Relaxed point defects in Be3N2 (P63/mmc)

Each is one defect in a periodic cell, named by the atoms that it adds and removes. Nearby atoms may have rearranged, and its site needn't be the most stable one. Unless it was free, the lattice is the bulk crystal's, which may come from another functional.

One interstitial Cu atom (Be72CuN48, charge +1), loosely relaxed in r2SCAN:
121
Lattice="0 0 9.7277 8.509 4.9127 0 0 9.8253 0" pbc="T T T"
N 5.65 4.925 0.016
N 4.264 7.373 0.002
N 7.08 12.273 0.027
Be 4.229 4.101 0.74
Be 7.067 4.095 0.679
Be 2.841 6.505 0.749
Be 7.048 9.05 0.747
Be 5.655 11.453 0.742
Be 2.799 1.623 0.763
Be 1.434 4.127 0.753
Be 0.026 6.568 0.762
Be 5.691 6.577 0.761
Be 4.28 9.024 0.753
Be 8.433 7.069 0.859
Be 1.828 8.699 0.86
Cu 0.476 0.282 1.24
Be 5.659 4.921 2.341
Be 7.082 12.281 2.324
N 2.83 1.645 2.442
Be 4.248 2.464 2.361
N 1.415 4.119 2.431
N 4.245 4.095 2.41
N 7.067 4.091 2.449
Be 2.84 4.916 2.431
N 2.844 6.547 2.426
N 5.661 6.554 2.432
Be 4.253 7.374 2.381
N 4.267 9.009 2.431
N 7.084 9.028 2.424
Be 5.67 9.843 2.425
Be 8.502 9.839 2.39
N 5.659 11.47 2.411
N 8.498 11.468 2.433
N 8.497 6.635 2.495
N 1.476 8.969 2.495
Be 1.45 2.499 2.575
Be 1.411 7.32 2.626
Be 7.035 7.402 2.627
Be 2.88 9.847 2.603
Be 8.403 4.863 3.037
Be 2.87 1.674 4.117
Be 6.889 3.984 4.104
Be 4.243 4.087 4.076
Be 1.418 4.152 4.1
Be 2.881 6.534 4.095
Be 5.619 6.523 4.098
Be 4.301 8.99 4.1
Be 7.086 9.069 4.093
Be 8.447 11.447 4.098
Be 5.653 11.473 4.078
Be 0.009 1.745 4.16
Be 1.503 8.973 4.158
N 0.001 0.009 4.734
N 1.42 2.484 4.838
N 2.833 4.922 4.847
N 1.426 7.367 4.802
N 7.085 7.394 4.8
N 2.852 9.829 4.824
N 5.669 9.833 4.849
N 4.241 2.461 4.868
N 5.643 4.897 4.87
N 4.262 7.363 4.875
N 8.497 9.848 4.871
N 7.054 12.278 4.878
Be 1.415 0.824 5.622
Be 0.001 3.328 5.616
Be 2.832 3.295 5.631
Be 4.24 5.702 5.632
Be 7.084 5.714 5.591
Be 1.426 5.756 5.611
Be 2.875 8.181 5.614
Be 5.691 8.197 5.612
Be 4.255 10.645 5.629
Be 7.05 10.656 5.631
Be 8.484 13.119 5.592
Be 5.606 3.251 5.656
Be 5.663 4.918 7.245
N 7.056 5.758 7.217
Be 4.27 7.364 7.222
Be 8.502 9.857 7.23
Be 7.082 12.287 7.224
N 8.506 13.073 7.217
N 1.413 0.825 7.256
Be 1.408 2.46 7.287
Be 4.234 2.456 7.325
N 2.823 3.282 7.293
N 5.658 3.277 7.303
Be 2.829 4.918 7.316
N 1.419 5.742 7.273
N 4.246 5.731 7.289
Be 1.417 7.376 7.261
Be 7.087 7.38 7.263
N 2.846 8.186 7.255
N 5.674 8.199 7.274
N 8.502 8.213 7.256
Be 2.826 9.83 7.316
Be 5.664 9.833 7.31
N 4.245 10.646 7.292
N 7.077 10.653 7.289
Be 8.472 4.902 7.494
Be 1.358 0.8 8.927
Be 1.423 5.744 8.945
Be 7.055 5.773 8.897
Be 0.007 8.153 8.898
Be 2.895 8.152 8.889
Be 5.675 8.202 8.946
Be 8.504 8.271 8.889
Be 2.816 3.285 8.962
Be 5.663 3.277 8.957
Be 4.273 5.74 8.957
Be 4.248 10.638 8.961
Be 7.098 10.676 8.956
N 8.365 4.842 9.293
N 1.386 2.505 9.71
N 4.23 2.451 9.726
N 0 4.936 9.726
N 2.834 4.916 9.709
N 1.454 7.345 9.695
N 7.077 7.427 9.693
N 2.854 9.791 9.7
N 5.665 9.838 9.711

One interstitial Cu atom (Be72CuN48, charge +3, atomic moments summing to 1.7 μB), loosely relaxed in r2SCAN:
121
Lattice="0 0 9.7277 8.509 4.9127 0 0 9.8253 0" pbc="T T T"
N 2.836 4.896 0.021
N 5.687 4.923 0.022
N 4.237 7.375 0.016
N 5.658 9.835 0.018
N 8.504 9.811 0.015
N 7.106 12.29 0.023
Be 8.256 6.715 0.73
Be 1.42 8.708 0.733
Be 3.106 11.602 0.74
Be 1.415 4.064 0.784
Be 4.273 4.096 0.755
Be 7.119 4.112 0.788
Be 0.001 6.524 0.755
Be 2.831 6.527 0.752
Be 5.649 6.567 0.754
Be 4.228 9.021 0.785
Be 7.066 9.018 0.752
Be 5.685 11.479 0.755
Cu 1.41 0.819 1.381
N 2.828 1.632 2.449
N 4.245 4.096 2.426
Be 2.839 4.92 2.361
Be 5.659 4.913 2.357
N 5.672 6.544 2.427
N 2.838 6.557 2.426
Be 4.255 7.359 2.371
N 7.095 9.007 2.427
Be 5.679 9.827 2.365
Be 8.499 9.833 2.374
N 5.668 11.456 2.425
N 8.502 11.467 2.427
Be 7.083 12.273 2.359
N 1.416 4.132 2.453
N 7.057 4.076 2.457
N 8.508 6.555 2.454
N 1.421 9.005 2.454
N 4.286 8.987 2.452
Be 4.302 2.487 2.618
Be 1.412 7.31 2.582
Be 7.036 7.396 2.58
Be 1.412 2.577 2.815
Be 8.401 4.853 2.816
Be 2.936 9.761 2.813
Be 6.962 4.021 4.122
Be 1.419 4.238 4.12
Be 4.245 4.155 4.095
Be 2.881 6.532 4.097
Be 5.628 6.518 4.095
Be 4.376 8.937 4.121
Be 7.095 9.056 4.097
Be 5.718 11.428 4.095
Be 8.458 11.443 4.096
Be 2.863 1.653 4.157
Be 8.47 6.572 4.158
Be 1.416 8.964 4.158
N 1.416 2.467 4.75
N 4.244 2.452 4.78
N 8.498 4.908 4.751
N 1.416 7.379 4.799
N 7.097 7.364 4.799
N 2.843 9.82 4.752
N 2.836 4.933 4.891
N 5.652 4.906 4.891
N 4.268 7.36 4.888
N 5.689 9.818 4.89
N 8.507 9.844 4.887
N 7.073 12.269 4.891
Be 1.413 0.818 5.586
Be 2.843 3.301 5.612
Be 5.626 3.25 5.636
Be 4.252 5.736 5.647
Be 7.059 5.725 5.614
Be 1.418 5.784 5.638
Be 2.856 8.168 5.614
Be 5.715 8.162 5.637
Be 8.501 8.216 5.613
Be 4.279 10.64 5.611
Be 7.093 10.642 5.646
Be 8.487 13.078 5.614
N 1.415 0.819 7.23
Be 0.002 4.928 7.239
Be 2.832 4.926 7.235
Be 5.664 4.904 7.231
Be 4.267 7.365 7.242
Be 5.682 9.817 7.231
Be 7.077 12.281 7.229
Be 1.418 2.463 7.3
N 0.004 3.28 7.273
N 2.83 3.279 7.273
N 5.664 3.272 7.286
Be 8.502 4.909 7.294
N 1.417 5.741 7.287
N 4.254 5.73 7.299
N 7.091 5.727 7.276
N 2.843 8.192 7.275
N 5.678 8.185 7.286
Be 2.84 9.824 7.298
N 4.254 10.638 7.271
N 7.089 10.646 7.298
N 8.504 13.104 7.275
Be 4.25 2.455 7.377
Be 1.419 7.374 7.361
Be 7.094 7.369 7.36
Be 1.417 0.82 8.876
Be 2.845 3.336 8.93
Be 7.023 5.723 8.929
Be 2.885 8.143 8.927
Be 8.49 8.256 8.925
Be 4.317 10.622 8.925
Be 8.466 13.047 8.928
Be 5.71 3.297 8.951
Be 1.419 5.694 8.951
Be 4.253 5.728 8.953
Be 5.64 8.208 8.95
Be 7.087 10.646 8.951
N 4.296 2.481 9.649
N 0.015 0.009 9.719
N 1.409 2.448 9.701
N 1.417 7.317 9.659
N 7.043 7.397 9.659
N 2.828 9.831 9.704

One interstitial Cu atom (Be72CuN48, charge -1), loosely relaxed in r2SCAN:
121
Lattice="0 0 9.7277 8.509 4.9127 0 0 9.8253 0" pbc="T T T"
N 5.682 4.909 0.014
N 7.079 12.266 0.027
Be 2.79 1.655 0.713
Be 4.247 4.114 0.71
Be 0.02 6.52 0.732
Be 2.879 6.519 0.715
Be 5.718 6.584 0.716
Be 4.286 9.026 0.712
Be 5.645 11.45 0.717
Be 7.09 13.906 0.669
Be 1.78 8.746 0.813
Be 0.988 3.905 0.899
Be 8.448 7.196 0.892
Be 7.502 8.855 0.895
Cu 0.441 0.37 1.222
Be 4.253 2.467 2.341
Be 2.827 4.904 2.269
Be 5.671 4.921 2.323
Be 5.693 9.833 2.275
Be 7.085 12.276 2.311
N 2.826 1.651 2.417
N 4.25 4.1 2.39
N 7.079 4.087 2.446
N 2.851 6.541 2.401
N 5.679 6.561 2.411
Be 4.26 7.376 2.378
N 4.276 9.012 2.402
N 5.662 11.465 2.394
N 8.508 11.467 2.426
N 1.437 4.126 2.487
Be 1.423 7.327 2.504
N 1.464 8.981 2.467
N 7.07 9.042 2.492
Be 2.88 9.845 2.514
Be 1.424 2.494 2.616
N 8.493 6.583 2.571
Be 7.067 7.403 2.61
Be -0.001 4.924 2.655
Be 8.414 4.88 3.046
Be 6.902 3.986 4.1
Be 1.476 4.136 4.119
Be 4.229 4.097 4.058
Be 2.866 6.507 4.071
Be 5.632 6.528 4.084
Be 1.522 8.959 4.139
Be 4.317 9.006 4.073
Be 7.044 9.048 4.122
Be 5.666 11.441 4.059
Be 2.88 11.483 4.099
Be 8.477 11.494 4.101
Be 0.003 1.753 4.19
N 1.438 2.476 4.842
N 4.247 2.455 4.846
N 0.001 4.942 4.821
N 1.436 7.361 4.823
N 4.269 7.361 4.836
N 7.078 7.388 4.839
N 0.005 9.81 4.756
N 2.861 9.824 4.824
N 2.848 4.916 4.878
N 5.648 4.896 4.861
N 5.664 9.832 4.881
N 7.064 12.274 4.868
Be 1.422 0.83 5.622
Be 0.018 3.349 5.647
Be 2.838 3.274 5.65
Be 1.42 5.734 5.628
Be 4.251 5.718 5.624
Be 7.089 5.722 5.596
Be 2.898 8.162 5.603
Be 5.684 8.188 5.634
Be 4.261 10.649 5.626
Be 7.081 10.645 5.64
Be 5.607 13.06 5.642
Be 8.497 13.127 5.598
Be 5.682 4.909 7.236
N 7.073 5.739 7.211
Be 1.431 7.356 7.237
N 0.009 8.138 7.216
N 1.416 10.628 7.244
Be 7.089 12.272 7.243
N 0.008 3.296 7.272
N 2.839 3.293 7.295
Be 2.857 4.925 7.292
N 1.44 5.732 7.279
N 4.28 5.738 7.274
Be 4.289 7.367 7.311
Be 7.09 7.371 7.319
N 2.857 8.179 7.252
N 5.677 8.204 7.28
Be 2.829 9.824 7.279
Be 5.658 9.835 7.298
N 7.073 10.649 7.289
N 4.237 10.654 7.279
N 5.665 13.092 7.297
Be 1.431 2.447 7.412
Be 4.231 2.461 7.368
Be 0.002 4.952 7.456
Be 8.482 14.705 7.494
Be 4.296 5.732 8.946
Be 7.075 5.747 8.898
Be 0.017 8.111 8.893
Be 2.892 8.159 8.894
Be 8.497 8.196 8.91
Be 1.383 10.607 8.92
Be 4.24 10.64 8.949
Be 5.677 3.281 8.961
Be 2.807 3.355 8.989
Be 1.487 5.702 8.98
Be 5.726 8.258 8.977
Be 7.05 10.625 8.986
N 8.394 14.612 9.28
N 1.466 2.436 9.572
N 0.011 5.005 9.574
N 7.042 7.353 9.596
N 4.244 2.47 9.712
N 2.933 4.969 9.67
N 1.466 7.347 9.708
N 4.277 7.389 9.7
N 2.844 9.784 9.689
N 5.6 9.88 9.676

One interstitial Cu atom (Be72CuN48, charge +2, atomic moments summing to 0.9 μB), loosely relaxed in r2SCAN:
121
Lattice="0 0 9.7277 8.509 4.9127 0 0 9.8253 0" pbc="T T T"
N 2.829 4.896 0.022
N 5.666 4.918 0.017
N 4.235 7.372 0.015
N 5.653 9.83 0.021
N 8.501 9.809 0.015
N 7.091 12.274 0.017
Be -0.001 6.53 0.748
Be 5.654 6.562 0.748
Be 8.268 6.635 0.701
Be 1.361 8.756 0.706
Be 1.41 4.056 0.785
Be 4.271 4.106 0.758
Be 7.109 4.106 0.766
Be 2.826 6.534 0.753
Be 4.216 9.021 0.785
Be 7.07 9.009 0.753
Be 5.69 11.473 0.759
Be 3.109 11.617 0.792
Cu 1.448 0.838 1.403
N 0.001 1.636 2.445
N 4.261 4.111 2.432
N 7.062 4.078 2.443
Be 2.845 4.921 2.368
Be 5.67 4.924 2.365
N 0.002 6.554 2.423
N 2.842 6.556 2.424
N 5.677 6.553 2.422
Be 4.258 7.365 2.371
N 1.415 9.007 2.447
N 7.097 9.01 2.424
Be 5.683 9.83 2.371
Be 8.506 9.832 2.371
N 5.688 11.462 2.432
Be 7.097 12.276 2.366
N 2.907 1.679 2.499
N 1.422 4.129 2.454
Be 7.059 7.392 2.547
N 4.285 8.994 2.454
Be 4.32 2.496 2.593
Be 1.421 7.33 2.551
Be 1.444 2.563 2.797
Be 8.414 4.86 2.794
Be 2.939 9.795 2.796
Be 6.977 4.03 4.114
Be 1.418 4.223 4.121
Be 4.253 4.151 4.1
Be 2.872 6.539 4.093
Be 5.642 6.528 4.092
Be 8.472 6.574 4.144
Be 4.365 8.943 4.121
Be 1.419 8.965 4.145
Be 7.098 9.044 4.093
Be 5.72 11.436 4.1
Be 8.472 11.449 4.093
Be 2.9 1.676 4.158
N 8.501 4.909 4.741
N 1.42 2.47 4.759
N 4.262 2.462 4.838
N 1.421 7.378 4.807
N 7.099 7.368 4.807
N 2.848 9.822 4.76
N 2.837 4.935 4.889
N 5.658 4.909 4.886
N 4.269 7.36 4.884
N 5.691 9.817 4.888
N 8.508 9.845 4.884
N 7.078 12.273 4.886
Be 1.413 0.817 5.591
Be 2.841 3.303 5.621
Be 5.627 3.251 5.638
Be 4.251 5.74 5.641
Be 7.074 5.722 5.613
Be 1.416 5.781 5.638
Be 2.851 8.174 5.616
Be 5.713 8.162 5.638
Be 8.504 8.208 5.616
Be 4.281 10.637 5.62
Be 7.095 10.638 5.64
Be 8.491 13.092 5.613
N 1.414 0.817 7.24
Be 2.828 4.922 7.24
Be 5.656 4.905 7.221
Be 4.259 7.367 7.249
Be 5.674 9.815 7.24
Be 8.508 9.834 7.245
Be 7.075 12.273 7.219
Be 1.412 2.457 7.319
Be 4.247 2.454 7.344
N 2.826 3.276 7.28
N 5.664 3.271 7.29
N 1.414 5.737 7.291
N 4.247 5.732 7.297
N 7.077 5.724 7.261
N 2.834 8.189 7.278
N 5.675 8.183 7.291
N 8.508 8.189 7.277
Be 2.834 9.822 7.314
N 4.25 10.638 7.279
N 7.085 10.639 7.296
N 8.495 13.095 7.261
Be 8.496 4.907 7.379
Be 1.409 7.373 7.362
Be 7.089 7.361 7.362
Be 1.413 0.817 8.899
Be 2.841 3.323 8.937
Be 7.019 5.681 8.911
Be 2.869 8.15 8.939
Be 8.49 8.24 8.936
Be 4.298 10.627 8.936
Be 8.428 13.064 8.911
Be 5.689 3.286 8.953
Be 1.413 5.698 8.957
Be 4.249 5.725 8.954
Be 5.64 8.203 8.957
Be 7.082 10.644 8.953
N 8.457 4.883 9.611
N 1.405 2.447 9.698
N 4.289 2.478 9.673
N 1.408 7.326 9.664
N 7.046 7.385 9.664
N 2.821 9.826 9.701
